Relaxed surfaces of Ta6Zn7 (R-3m)

Miller indices refer to the conventional cell with roughly a = 5.0 Å, c = 27.3 Å. A slab's termination, or an adsorbate's site, needn't be the most stable one. Unless it was free, the lattice is the bulk crystal's, which may come from another functional.

A (0001) slab (12 Ta and 14 Zn atoms), relaxed in r2SCAN with the first 12 atoms held:
26
Lattice="5.0159 0 0 -2.508 4.3439 0 0 0 31.5252" pbc="T T F"
Zn 1.273 0.735 12.446
Zn 3.742 0.735 12.446
Zn 2.508 2.873 12.446
Ta 0 2.896 14.028
Zn 0 0 14.5
Ta 2.508 1.448 14.972
Zn 0 1.47 16.553
Zn -1.235 3.609 16.553
Zn 1.235 3.609 16.553
Ta 2.508 1.448 17.807
Ta 0 0 19.001
Ta 0 2.896 19.102
Zn 1.24 0.716 7.49
Zn 3.776 0.716 7.49
Zn 2.508 2.912 7.49
Ta 0 2.896 8.724
Ta 2.508 1.448 9.828
Ta 0 0 10.019
Ta 0 2.896 11.222
Ta 2.508 1.448 20.311
Zn 0 1.44 21.567
Zn -1.261 3.624 21.567
Zn 1.261 3.624 21.567
Ta 2.508 1.448 23.09
Ta 0 0 23.917
Zn 0 2.896 23.904

A (10-11) slab (18 Ta and 21 Zn atoms), relaxed in r2SCAN with the first 13 atoms held:
39
Lattice="5.0159 0 0 -2.508 9.2178 0 0 0 26.9729" pbc="T T F"
Ta 2.508 5.128 11.74
Zn -1.273 7.757 12.044
Zn 1.273 7.757 12.044
Zn 2.508 0.682 12.447
Zn 1.235 2.826 12.851
Zn 3.781 2.826 12.851
Ta 0 5.454 13.154
Ta 0 0.444 13.951
Zn 0 8.103 14.222
Ta 2.508 6.861 14.397
Ta 2.508 4.403 14.788
Zn 0 3.162 14.962
Ta 2.508 1.603 15.233
Zn -1.263 7.071 7.726
Zn 1.263 7.071 7.726
Ta 0 4.56 7.805
Zn 0 0.015 8.228
Zn 1.278 2.152 8.487
Zn 3.737 2.152 8.486
Ta 2.508 4.746 8.927
Ta 0 9.008 9.61
Zn 2.509 7.406 9.949
Ta 0.001 6.212 10.072
Ta -0.002 3.726 10.486
Zn 2.507 2.464 10.664
Ta 0 0.914 10.923
Ta 0 5.828 16.066
Zn -1.248 8.417 16.352
Zn 1.248 8.417 16.352
Zn 0 1.342 16.691
Zn 1.29 3.519 17.113
Zn 3.725 3.519 17.112
Ta 2.508 6.167 17.641
Ta 2.508 1.13 18.106
Ta 0.001 7.599 18.635
Zn 2.509 8.861 18.739
Ta -0.001 5.03 18.91
Ta -0.001 2.332 19.28
Zn 2.507 3.712 19.396

A (01-12) slab (18 Ta and 21 Zn atoms), relaxed in r2SCAN:
39
Lattice="5.0159 0 0 0 9.5529 0 0 0 25.9083" pbc="T T F"
Zn 1.274 5.123 7.463
Zn 3.742 5.123 7.463
Ta 0 2.557 7.682
Ta 2.508 7.769 7.809
Zn 0 9.361 7.826
Ta 2.508 0.847 8.461
Zn 0 6.962 8.731
Ta 2.508 3.256 9.144
Zn 0 4.564 9.614
Ta 2.508 6.075 10.01
Ta 0 1.667 10.184
Zn 1.25 8.659 10.157
Zn 3.766 8.659 10.157
Ta 2.508 1.311 11.585
Zn 1.243 3.867 11.618
Zn 3.773 3.867 11.618
Ta 0 6.498 11.71
Zn 2.508 8.008 12.189
Ta 0 9.188 12.601
Zn 2.508 5.602 12.954
Ta 0 2.017 13.307
Zn 2.508 3.196 13.719
Ta 0 4.707 14.199
Ta 2.508 0.341 14.324
Zn 1.243 7.337 14.29
Zn 3.773 7.337 14.29
Ta 0 9.538 15.724
Zn 1.25 2.545 15.751
Zn 3.766 2.545 15.751
Ta 2.508 5.13 15.898
Zn 0 6.64 16.295
Ta 2.508 7.948 16.764
Zn 0 4.242 17.177
Ta 2.508 0.805 17.448
Zn 0 1.844 18.082
Ta 2.508 3.435 18.099
Ta 0 8.647 18.226
Zn 1.274 6.081 18.445
Zn 3.742 6.081 18.445

A (11-20) slab (30 Ta and 35 Zn atoms), relaxed in r2SCAN:
65
Lattice="8.6878 0 0 2.8959 9.1033 0 0 0 27.4009" pbc="T T F"
Zn 3.778 1.903 7.46
Zn 7.806 7.2 7.46
Zn 1.472 2.074 8.532
Zn 10.111 7.03 8.532
Zn 0 0 8.711
Ta 5.741 0.46 8.819
Ta 5.763 3.308 8.793
Ta 2.926 4.529 8.829
Ta 8.658 4.575 8.829
Ta 5.821 5.795 8.793
Ta 5.843 8.643 8.819
Zn 7.963 2.071 9.824
Zn 3.62 7.032 9.824
Zn 3.58 2.04 9.974
Zn 8.003 7.063 9.974
Ta 1.445 3.303 11.149
Ta 10.139 5.8 11.149
Ta 1.471 0.463 11.168
Zn 5.831 2.051 11.215
Ta 4.33 4.503 11.18
Ta 7.254 4.6 11.18
Zn 5.753 7.052 11.215
Ta 10.113 8.64 11.168
Zn 4.344 0 11.261
Zn 7.974 2.047 12.393
Zn 3.61 7.056 12.393
Zn 3.603 2.069 12.483
Zn 7.981 7.035 12.483
Zn 0 0 13.7
Ta 5.811 0.476 13.7
Zn 1.462 2.066 13.7
Ta 5.814 3.311 13.7
Ta 8.697 4.499 13.7
Ta 2.887 4.604 13.7
Ta 5.77 5.793 13.7
Zn 10.122 7.037 13.7
Ta 5.773 8.628 13.7
Zn 3.603 2.069 14.917
Zn 7.981 7.035 14.917
Zn 7.974 2.047 15.008
Zn 3.61 7.056 15.008
Zn 4.344 0 16.14
Ta 1.471 0.463 16.232
Zn 5.831 2.051 16.186
Ta 4.33 4.503 16.221
Ta 7.254 4.6 16.221
Zn 5.753 7.052 16.186
Ta 10.113 8.64 16.232
Ta 1.445 3.303 16.252
Ta 10.139 5.8 16.252
Zn 3.58 2.04 17.427
Zn 8.003 7.063 17.427
Zn 7.963 2.071 17.576
Zn 3.62 7.032 17.576
Ta 5.741 0.46 18.582
Ta 5.763 3.308 18.608
Ta 2.926 4.529 18.572
Ta 8.658 4.575 18.572
Ta 5.821 5.795 18.608
Ta 5.843 8.643 18.582
Zn 0 0 18.689
Zn 1.472 2.074 18.869
Zn 10.111 7.03 18.869
Zn 3.778 1.903 19.941
Zn 7.806 7.2 19.941

A (20-25) slab (36 Ta and 42 Zn atoms), relaxed in r2SCAN:
78
Lattice="5.0159 0 0 -2.508 19.5933 0 0 0 26.0898" pbc="T T F"
Zn 1.236 0.598 7.829
Zn 3.781 0.597 7.83
Ta 0 3.28 7.84
Ta 2.508 7.623 7.758
Zn 2.509 10.371 7.774
Ta 0.001 11.773 7.751
Zn 0 6.203 7.878
Zn -1.25 15.645 8.008
Zn 1.251 15.645 8.008
Zn 0 17.937 7.969
Ta 2.509 5.024 8.583
Ta 2.508 13.113 8.597
Ta 0.001 8.997 8.672
Ta 2.508 2.622 9.319
Ta 2.508 18.076 9.379
Zn 0 1.365 9.842
Ta 0.001 13.695 9.764
Zn 1.22 6.86 10.14
Zn 3.797 6.861 10.14
Zn 2.508 9.028 10.138
Zn -1.243 11.146 10.078
Zn 1.243 11.146 10.079
Zn 0 16.55 10.057
Ta 0 4.245 10.301
Ta 0 19.461 10.37
Ta 2.509 15.424 10.466
Ta 0 9.107 11.641
Ta 2.508 13.146 11.587
Ta 2.508 4.836 11.659
Zn 1.281 2.203 11.85
Zn 3.735 2.203 11.85
Zn 2.508 19.588 11.909
Zn -1.241 17.396 12.007
Zn 1.241 17.395 12.007
Zn 0 11.948 12.062
Zn 2.508 7.639 12.236
Ta 0 14.775 12.396
Ta 0 6.468 12.634
Ta 2.508 10.511 12.657
Ta 2.508 0.088 13.433
Ta 0 4.131 13.455
Ta 2.508 15.418 13.694
Zn 2.508 2.96 13.854
Zn 2.507 18.244 14.028
Zn -1.267 12.797 14.083
Zn 1.267 12.798 14.083
Zn 1.281 8.396 14.24
Zn 3.735 8.396 14.24
Zn 0 10.604 14.181
Ta 0 1.492 14.448
Ta 2.508 5.763 14.431
Ta 0 17.046 14.503
Ta -0.001 14.768 15.623
Ta 2.508 10.732 15.72
Ta 0 6.354 15.789
Zn 1.219 3.738 15.949
Zn 3.796 3.739 15.95
Zn 2.508 1.571 15.952
Zn 2.507 13.642 16.032
Zn -1.265 19.046 16.011
Zn 1.265 19.047 16.011
Zn 0 9.235 16.248
Ta 2.507 16.497 16.325
Ta 0 12.117 16.711
Ta 2.508 7.977 16.771
Ta -0.001 1.602 17.417
Ta 2.507 5.575 17.507
Ta 0 17.08 17.493
Zn 2.508 12.255 18.121
Zn -1.258 14.547 18.081
Zn 1.257 14.547 18.082
Zn 0 4.397 18.212
Zn 2.507 0.228 18.316
Ta 2.508 2.976 18.332
Ta 0 7.319 18.25
Zn -1.236 10.002 18.261
Zn 1.235 10.002 18.26
Ta 2.507 18.42 18.339

A (10-14) slab (36 Ta and 42 Zn atoms), relaxed in r2SCAN:
78
Lattice="10.0318 0 0 0 10.7897 0 0 0 25.895" pbc="T T F"
Zn 0 0.187 7.615
Zn 1.266 8.631 7.941
Zn 8.766 8.63 7.943
Zn 3.739 8.477 8.011
Zn 6.295 8.474 8.013
Ta 10.03 4.599 8.262
Ta 5.02 4.651 8.291
Zn 2.524 3.207 8.581
Zn 7.507 3.206 8.586
Ta 2.475 6.093 8.882
Ta 7.556 6.092 8.888
Ta 2.477 0.433 9.001
Ta 7.557 0.431 9.008
Zn 5.019 10.022 9.546
Ta 0 2.019 9.668
Ta 5.015 2.069 9.691
Zn 10.031 9.825 9.835
Ta -0.001 6.933 9.871
Ta 5.017 6.902 9.916
Ta 2.504 8.833 10.438
Ta 7.529 8.832 10.441
Zn 1.238 4.418 10.674
Zn 3.771 4.434 10.674
Zn 6.264 4.434 10.679
Zn 8.791 4.417 10.678
Zn 2.513 2.329 11.092
Zn 7.518 2.327 11.099
Zn 1.231 0.219 11.602
Zn 3.798 0.194 11.566
Zn 6.239 0.189 11.574
Zn 8.797 0.213 11.61
Ta 2.508 6.679 11.763
Ta 7.523 6.685 11.779
Ta 5.017 8.464 12.319
Ta 10.03 8.442 12.363
Zn 5.02 5.609 12.459
Zn 10.026 5.613 12.459
Ta 0.004 2.717 12.586
Ta 5.013 2.703 12.558
Ta 2.504 4.278 13.31
Ta 7.527 4.293 13.337
Zn 2.513 1.382 13.436
Zn 7.519 1.386 13.436
Ta 2.509 9.343 13.532
Ta 7.522 9.321 13.576
Ta 0 0.317 14.132
Ta 5.017 0.31 14.116
Zn 1.277 6.776 14.293
Zn 3.743 6.782 14.285
Zn 6.301 6.807 14.321
Zn 8.742 6.802 14.329
Zn 5.021 4.669 14.796
Zn 10.027 4.666 14.803
Zn 1.27 2.578 15.221
Zn 3.749 2.578 15.217
Zn 6.276 2.561 15.216
Zn 8.769 2.561 15.221
Ta 0.004 8.952 15.457
Ta 5.01 8.953 15.454
Ta 2.509 0.062 16.024
Ta 7.523 0.094 15.979
Zn 2.509 7.96 16.06
Ta 7.525 4.927 16.204
Ta 2.508 4.976 16.227
Zn 7.521 7.763 16.349
Ta 0.031 6.563 16.894
Ta 4.983 6.564 16.887
Ta 0.033 0.903 17.013
Ta 4.984 0.903 17.007
Zn 5.033 3.79 17.309
Zn 10.015 3.788 17.314
Ta 7.52 2.344 17.604
Ta 2.509 2.396 17.633
Zn 6.245 9.311 17.882
Zn 8.801 9.308 17.884
Zn 1.242 9.154 17.954
Zn 3.774 9.155 17.952
Zn 2.508 6.808 18.28

A (02-21) slab (30 Ta and 35 Zn atoms), relaxed in r2SCAN with the first 21 atoms held:
65
Lattice="5.0159 0 0 -2.508 18.2642 0 0 0 25.3687" pbc="T T F"
Ta 0 5.548 10.796
Zn 2.508 6.796 10.918
Zn -1.273 15.931 10.885
Zn 1.273 15.931 10.885
Ta 0 8.375 11.021
Ta 0 13.432 11.423
Zn 0 17.92 11.78
Ta 2.508 4.143 12.137
Ta 2.508 9.201 12.539
Zn 0 10.779 12.642
Zn 1.235 1.644 12.676
Zn 3.781 1.644 12.676
Ta 2.508 12.027 12.764
Zn 1.273 6.627 13.05
Zn 3.742 6.627 13.05
Ta 2.508 14.508 12.961
Zn 0 15.756 13.083
Ta 2.508 17.334 13.186
Ta 0 4.128 13.588
Zn 0 8.616 13.945
Ta 0 13.103 14.302
Zn 2.506 18.168 7.726
Ta 0 4.454 8.141
Zn 3.734 1.974 8.25
Zn 2.508 11.11 8.208
Zn 1.28 1.973 8.25
Ta 0 9.583 8.508
Ta -0.001 12.185 8.471
Zn 1.233 6.914 8.609
Zn 3.783 6.914 8.609
Zn 2.509 15.94 8.6
Ta 0.001 14.74 8.822
Ta -0.002 17.636 8.969
Ta 2.508 4.437 9.327
Zn 2.508 8.92 9.575
Ta 2.507 13.46 9.855
Ta 0.001 0.188 10.429
Zn 2.508 1.797 10.451
Zn -1.263 10.952 10.546
Zn 1.263 10.953 10.545
Ta -0.001 3.042 10.577
Zn 0 1.464 14.836
Zn -1.29 10.619 14.832
Zn 1.29 10.62 14.832
Ta -0.001 18.136 14.769
Ta 2.509 2.746 14.948
Ta 2.508 5.256 15.169
Zn 0 6.46 15.247
Zn -1.266 15.568 15.187
Zn 1.265 15.568 15.187
Ta 2.507 8.09 15.351
Ta 2.508 13.035 15.897
Zn 2.507 17.601 16.193
Ta 0 3.83 16.399
Ta 0.001 8.942 16.725
Ta 0 11.737 16.923
Zn 1.277 1.372 17.134
Zn 3.74 1.371 17.134
Zn 2.509 10.333 17.112
Ta 0 14.283 17.217
Ta -0.001 16.924 17.24
Zn 1.246 6.435 17.424
Zn 3.771 6.435 17.424
Zn 2.507 15.394 17.528
Ta 2.509 3.881 17.563

A (11-26) slab (30 Ta and 35 Zn atoms), relaxed in r2SCAN:
65
Lattice="8.6878 0 0 2.8959 10.3938 0 0 0 26.0975" pbc="T T F"
Zn 4.328 7.624 7.513
Ta 8.679 8.42 8.304
Zn 6.43 6.719 8.442
Zn 2.218 6.71 8.467
Zn 7.916 1.925 8.723
Zn 3.709 2.042 8.678
Ta 1.5 3.953 8.67
Zn 7.127 4.24 8.685
Ta 2.84 9.493 8.786
Ta 5.82 9.519 8.789
Ta 4.235 4.708 9.01
Ta 5.774 0.244 9.299
Zn 8.703 6.089 9.587
Zn 1.445 1.354 9.654
Ta 4.346 7.213 10.294
Ta 5.751 2.677 10.612
Zn 6.512 5.523 10.763
Zn 2.166 5.583 10.765
Ta 7.224 8.258 10.789
Zn 7.996 0.787 10.95
Zn 2.878 3.098 10.919
Ta 10.161 8.378 10.881
Zn 3.613 0.726 10.968
Ta 8.741 3.546 11.039
Ta 4.332 9.47 11.388
Zn 4.368 4.914 11.886
Zn 5.772 0.1 12.058
Ta 8.7 6.039 12.431
Ta 1.445 1.529 12.834
Zn 6.514 4.338 12.93
Zn 7.24 1.922 13.049
Zn 2.168 4.341 12.995
Ta 2.917 7.079 13.037
Ta 5.771 7.158 13.061
Zn 6.52 9.896 13.102
Zn 10.861 9.899 13.167
Ta 4.347 2.315 13.263
Ta 8.676 8.198 13.667
Zn 8.708 3.743 14.04
Zn 4.32 9.323 14.211
Ta 4.356 4.766 14.71
Ta 5.739 0.297 15.059
Zn 2.179 3.117 15.129
Zn 6.484 3.056 15.148
Zn 2.914 0.746 15.178
Ta 7.215 5.859 15.217
Ta 10.151 5.979 15.309
Zn 6.522 8.654 15.332
Zn 10.864 8.714 15.335
Ta 8.729 1.166 15.485
Ta 4.342 7.024 15.803
Zn 4.347 2.489 16.443
Zn 8.672 8.148 16.511
Ta 8.705 3.6 16.799
Ta 4.453 9.529 17.087
Ta 2.868 4.718 17.309
Ta 5.847 4.744 17.311
Zn 2.083 1.801 17.419
Zn 6.563 1.918 17.375
Zn 10.249 9.997 17.412
Ta 7.188 10.284 17.428
Zn 6.47 7.527 17.63
Zn 2.258 7.518 17.656
Ta 8.697 5.817 17.794
Zn 4.36 6.613 18.584

A (01-18) slab (24 Ta and 28 Zn atoms), relaxed in r2SCAN:
52
Lattice="5.0159 0 0 0 14.7328 0 0 0 26.9085" pbc="T T F"
Zn 2.508 0.301 7.448
Ta 0 0.825 8.534
Ta 2.508 2.611 8.754
Zn 1.26 13.083 8.768
Zn 3.756 13.083 8.768
Ta 2.508 10.238 9.14
Zn 0 8.736 9.403
Zn 1.245 5 9.934
Zn 3.771 5 9.934
Zn 0 11.304 10.014
Ta 2.508 7.603 10.082
Ta 2.508 0.453 10.315
Ta 0 2.447 10.392
Ta 2.508 12.041 11.094
Ta 0 14.068 11.216
Zn 2.508 3.177 11.429
Ta 0 6.975 11.595
Zn 1.248 9.63 11.556
Zn 3.768 9.63 11.556
Zn 2.508 5.565 12.132
Ta 0 4.132 12.632
Zn 1.27 1.446 12.701
Zn 3.746 1.446 12.701
Zn 2.508 7.99 12.898
Ta 0 11.726 12.935
Ta 2.508 13.687 13.016
Ta 0 8.745 13.893
Ta 2.508 10.707 13.974
Zn 0 14.442 14.011
Zn 1.238 6.253 14.207
Zn 3.778 6.253 14.207
Ta 2.508 3.567 14.277
Zn 0 2.134 14.777
Ta 2.508 0.725 15.314
Zn 1.26 12.802 15.352
Zn 3.756 12.802 15.352
Zn 0 4.523 15.479
Ta 2.508 8.364 15.692
Ta 0 10.391 15.815
Ta 2.508 5.252 16.516
Ta 0 7.247 16.594
Ta 0 0.096 16.826
Zn 2.508 11.128 16.894
Zn 1.263 2.7 16.975
Zn 3.753 2.7 16.975
Zn 2.508 13.696 17.505
Ta 0 12.194 17.768
Zn 1.248 9.349 18.141
Zn 3.768 9.349 18.141
Ta 0 5.089 18.155
Ta 2.508 6.875 18.374
Zn 0 7.399 19.46

A (1 0 -1 10) slab (30 Ta and 35 Zn atoms), relaxed in r2SCAN with the first 20 atoms held:
65
Lattice="5.0159 0 0 0 17.1036 0 0 0 26.2511" pbc="T T F"
Zn 1.235 1.962 11.109
Zn 3.781 1.962 11.109
Ta 0 14.708 11.261
Zn 2.508 10.881 11.865
Zn 0 7.355 12.074
Zn 2.508 3.829 12.283
Ta 0 0.002 12.887
Zn 1.235 12.748 13.039
Zn 3.781 12.748 13.039
Ta 2.508 15.244 13.128
Ta 2.508 8.33 13.244
Ta 0 10.058 13.216
Ta 0 3.143 13.333
Zn 1.273 5.64 13.421
Zn 3.742 5.64 13.421
Ta 2.508 1.282 13.573
Zn 0 14.558 14.177
Zn 2.508 11.033 14.386
Zn 0 7.507 14.595
Ta 2.508 3.68 15.199
Zn 0 0.352 7.521
Zn 2.508 13.26 7.728
Zn 1.254 5.387 8.387
Zn 3.762 5.387 8.387
Ta 2.508 8.077 8.537
Ta 0 9.909 8.457
Ta 0 2.752 8.704
Ta 0 12.897 8.747
Zn 1.271 15.393 8.688
Zn 3.745 15.393 8.688
Ta 2.508 1.027 8.764
Ta 2.508 10.943 9.058
Zn 0 7.262 9.437
Zn 2.508 3.652 9.642
Zn 0 0.11 10.015
Ta 2.508 13.41 10.549
Ta 2.508 6.449 10.822
Zn 1.272 9.048 10.783
Zn 3.744 9.048 10.783
Ta 0 11.544 10.83
Ta 0 4.636 10.908
Ta 2.508 16.574 10.997
Zn 1.276 16.421 15.309
Zn 3.739 16.421 15.309
Ta 0 1.776 15.457
Ta 2.508 6.843 15.627
Ta 0 11.923 15.647
Ta 2.508 13.758 15.573
Zn 1.237 9.334 15.676
Zn 3.779 9.334 15.676
Ta 0 4.996 15.865
Zn 2.508 1.093 16.669
Zn 0 14.712 16.81
Zn 2.508 11.116 17.023
Ta 0 7.423 17.408
Ta 0 0.249 17.622
Zn 1.23 3.001 17.719
Zn 3.786 3.001 17.719
Ta 2.508 5.471 17.701
Ta 2.508 15.543 17.654
Ta 0 10.301 17.927
Ta 2.508 8.473 17.996
Zn 1.256 12.974 18.105
Zn 3.76 12.974 18.105
Zn 0 5.079 18.721

A (02-21) slab (60 Ta and 70 Zn atoms), relaxed in r2SCAN:
130
Lattice="10.0318 0 0 -2.508 18.2642 0 0 0 25.7256" pbc="T T F"
Zn 7.523 18.191 7.719
Ta 0.001 4.439 8.14
Zn 1.297 1.966 8.249
Ta 5.014 4.371 8.164
Zn 7.522 11.132 8.18
Zn 2.509 11.152 8.184
Zn 8.734 1.965 8.25
Zn 3.765 1.844 8.353
Zn 6.266 1.846 8.354
Ta 0.006 9.614 8.473
Ta 5.012 9.613 8.469
Ta -0.014 12.255 8.495
Ta 5.029 12.257 8.503
Zn 1.232 6.915 8.585
Zn 3.786 6.9 8.582
Zn 6.244 6.897 8.579
Zn 8.798 6.912 8.579
Zn 7.525 15.952 8.581
Zn 2.507 16.243 8.63
Ta 0.03 14.808 8.792
Ta 4.987 14.812 8.788
Ta -0.017 17.622 9.015
Ta 5.027 17.622 9.016
Ta 2.509 4.436 9.326
Ta 7.522 4.436 9.323
Zn 2.511 8.945 9.522
Zn 7.523 8.94 9.519
Ta 2.507 13.505 9.807
Ta 7.524 13.471 9.815
Ta 5.017 0.181 10.41
Ta 0.001 0.178 10.464
Zn 2.485 1.788 10.494
Zn 7.545 1.792 10.496
Zn -1.265 10.97 10.531
Zn 1.265 10.978 10.527
Zn 3.752 10.976 10.528
Zn 6.281 10.968 10.531
Ta 0 3.019 10.582
Ta 5.015 3.013 10.594
Ta -0.001 5.526 10.762
Ta 5.016 5.524 10.765
Zn 2.508 6.819 10.872
Zn 7.523 6.815 10.868
Ta 0.001 8.412 10.94
Ta 5.016 8.41 10.939
Zn -1.286 15.915 10.88
Zn 1.289 15.917 10.9
Zn 3.727 15.915 10.9
Zn 6.301 15.917 10.879
Ta 0.005 13.425 11.388
Ta 5.012 13.425 11.388
Zn 0.004 17.905 11.843
Zn 5.011 17.907 11.843
Ta 2.512 4.145 12.129
Ta 7.519 4.15 12.133
Ta 2.508 9.248 12.527
Ta 7.524 9.237 12.524
Zn -0.002 10.8 12.633
Zn 5.018 10.801 12.633
Zn 1.233 1.644 12.717
Zn 3.783 1.636 12.71
Zn 6.248 1.64 12.711
Zn 8.799 1.647 12.717
Ta 2.508 12.039 12.768
Ta 7.524 12.037 12.779
Ta 7.523 14.499 12.947
Zn 1.276 6.631 13.015
Zn 3.741 6.635 13.015
Zn 6.291 6.627 13.009
Zn 8.757 6.624 13.008
Ta 2.508 14.496 12.958
Zn -0.002 15.734 13.092
Zn 5.018 15.735 13.092
Ta 2.508 17.287 13.199
Ta 7.524 17.298 13.202
Ta 0.005 4.121 13.593
Ta 5.012 4.126 13.596
Zn 0.005 8.629 13.882
Zn 5.012 8.63 13.882
Ta 0.004 13.11 14.338
Ta 5.011 13.11 14.338
Zn -1.285 10.619 14.846
Zn 1.289 10.62 14.826
Zn 3.727 10.618 14.825
Zn 6.301 10.62 14.845
Ta -0.001 18.126 14.787
Ta 5.015 18.123 14.786
Zn 0 1.456 14.858
Zn 5.016 1.452 14.853
Ta 2.508 2.747 14.96
Ta 7.525 2.746 14.964
Ta 2.509 5.258 15.132
Ta 7.524 5.252 15.144
Zn -0.021 6.479 15.23
Zn 5.039 6.483 15.232
Zn -1.265 15.567 15.194
Zn 1.264 15.559 15.198
Zn 3.751 15.557 15.199
Zn 6.28 15.566 15.195
Ta 2.507 8.09 15.315
Ta 7.523 8.093 15.262
Ta 2.509 13.03 15.919
Ta 7.523 13.064 15.91
Zn 2.505 17.59 16.204
Zn 7.525 17.596 16.207
Ta 0.002 3.835 16.402
Ta 5.014 3.835 16.4
Ta -0.011 8.914 16.71
Ta 5.033 8.914 16.71
Ta 0.029 11.724 16.938
Ta 4.986 11.728 16.934
Zn 1.28 1.374 17.147
Zn 3.737 1.371 17.144
Zn 6.292 1.356 17.141
Zn 8.757 1.359 17.146
Zn 2.508 10.292 17.095
Zn 7.523 10.583 17.144
Ta -0.013 14.278 17.223
Ta 5.03 14.28 17.23
Ta 0.004 16.922 17.257
Ta 5.01 16.922 17.252
Zn 1.258 6.425 17.372
Zn 3.759 6.427 17.372
Zn 6.227 6.305 17.477
Zn 8.822 6.306 17.476
Zn 2.507 15.383 17.542
Zn 7.525 15.403 17.546
Ta 7.523 3.833 17.585
Ta 2.51 3.9 17.561
Zn 7.525 8.344 18.007

A (1 0 -1 10) slab (60 Ta and 70 Zn atoms), relaxed in r2SCAN:
130
Lattice="10.0318 0 0 0 17.1036 0 0 0 26.4602" pbc="T T F"
Zn -0.001 0.341 7.521
Zn 2.525 13.279 7.745
Zn 7.516 13.276 7.751
Zn 1.249 5.4 8.38
Zn 3.758 5.414 8.354
Zn 6.273 5.415 8.353
Zn 8.783 5.401 8.378
Ta 2.503 8.104 8.538
Ta 7.527 8.103 8.536
Ta -0.001 9.927 8.465
Ta 5.018 9.935 8.475
Ta 0.002 2.738 8.723
Zn 1.279 15.414 8.682
Zn 3.737 15.383 8.732
Zn 6.3 15.383 8.732
Zn 8.756 15.413 8.682
Ta 2.47 1.035 8.813
Ta 7.564 1.033 8.809
Ta 5.014 2.856 8.791
Ta 0.007 12.916 8.755
Ta 5.018 12.93 8.777
Ta 2.501 10.958 9.085
Ta 7.533 10.955 9.089
Zn 0 7.286 9.412
Zn 5.015 7.285 9.406
Zn 2.502 3.661 9.63
Zn 7.529 3.661 9.623
Zn 5.016 0.205 9.757
Zn 0.001 0.134 10.032
Ta 2.509 13.392 10.588
Ta 7.524 13.39 10.596
Ta 2.498 6.458 10.797
Ta 7.533 6.458 10.802
Zn 1.27 9.057 10.798
Zn 3.744 9.054 10.798
Zn 6.289 9.051 10.799
Zn 8.761 9.054 10.799
Ta 5.016 11.541 10.844
Ta -0.001 11.555 10.837
Ta 0 4.647 10.897
Ta 5.016 4.614 10.875
Ta 2.511 16.605 11
Ta 7.523 16.606 11.003
Zn 6.246 1.97 11.146
Zn 1.236 1.989 11.161
Zn 3.782 1.969 11.153
Zn 8.8 1.991 11.153
Ta 0 14.7 11.225
Ta 5.016 14.71 11.227
Zn 2.509 10.879 11.939
Zn 7.523 10.875 11.94
Zn 0.002 7.292 12.017
Zn 5.014 7.286 12.013
Zn 2.509 3.861 12.249
Zn 7.522 3.862 12.243
Ta 0.002 17.092 12.886
Ta 5.015 17.1 12.851
Zn 1.232 12.757 13.061
Zn 3.786 12.755 13.059
Zn 6.245 12.751 13.061
Zn 8.801 12.753 13.062
Ta 2.511 15.232 13.106
Ta 7.521 15.22 13.103
Ta 0 10.081 13.204
Ta 5.015 10.072 13.21
Ta 2.509 8.315 13.25
Ta 7.524 8.307 13.257
Ta 0.003 3.168 13.357
Ta 5.012 3.155 13.355
Zn 1.279 5.636 13.399
Zn 3.738 5.632 13.401
Zn 6.292 5.63 13.399
Zn 8.755 5.635 13.398
Ta 2.509 1.287 13.609
Ta 7.522 1.296 13.574
Zn 0.001 14.526 14.217
Zn 5.015 14.527 14.211
Zn 2.51 11.101 14.447
Zn 7.522 11.096 14.443
Zn 0.001 7.513 14.52
Zn 5.015 7.509 14.521
Ta 2.507 3.678 15.233
Ta 7.524 3.688 15.235
Zn 1.278 16.417 15.314
Zn 3.742 16.418 15.307
Zn 6.288 16.399 15.3
Zn 8.756 16.396 15.307
Ta 0.001 1.782 15.458
Ta 5.013 1.783 15.46
Ta 2.507 6.846 15.616
Ta 7.525 6.832 15.623
Ta 7.524 13.74 15.563
Ta 2.508 13.773 15.585
Zn 1.235 9.337 15.661
Zn 3.78 9.334 15.662
Zn 6.254 9.33 15.662
Zn 8.795 9.333 15.661
Ta 5.026 11.93 15.663
Ta 10.022 11.929 15.658
Ta 0 4.998 15.864
Ta 5.015 4.996 15.872
Zn 7.523 1.15 16.428
Zn 2.508 1.079 16.704
Zn 5.022 14.726 16.83
Zn 10.026 14.727 16.837
Zn 7.524 11.102 17.048
Zn 2.508 11.103 17.054
Ta 5.023 7.43 17.375
Ta 10.023 7.432 17.371
Ta 5.054 0.249 17.647
Ta 9.992 0.251 17.651
Zn 1.224 3.004 17.728
Zn 3.787 3.004 17.728
Ta 2.506 5.458 17.683
Ta 7.517 5.471 17.706
Ta 2.51 15.532 17.669
Ta 7.522 15.65 17.737
Zn 6.245 2.974 17.778
Zn 8.8 2.975 17.778
Ta 5.021 10.283 17.922
Ta 10.029 10.284 17.924
Ta 2.506 8.453 17.985
Ta 7.525 8.461 17.995
Zn 1.251 12.972 18.107
Zn 3.766 12.974 18.106
Zn 6.275 12.987 18.08
Zn 8.773 12.987 18.082
Zn 0.008 5.112 18.709
Zn 4.998 5.108 18.715
Zn 7.524 0.943 18.939
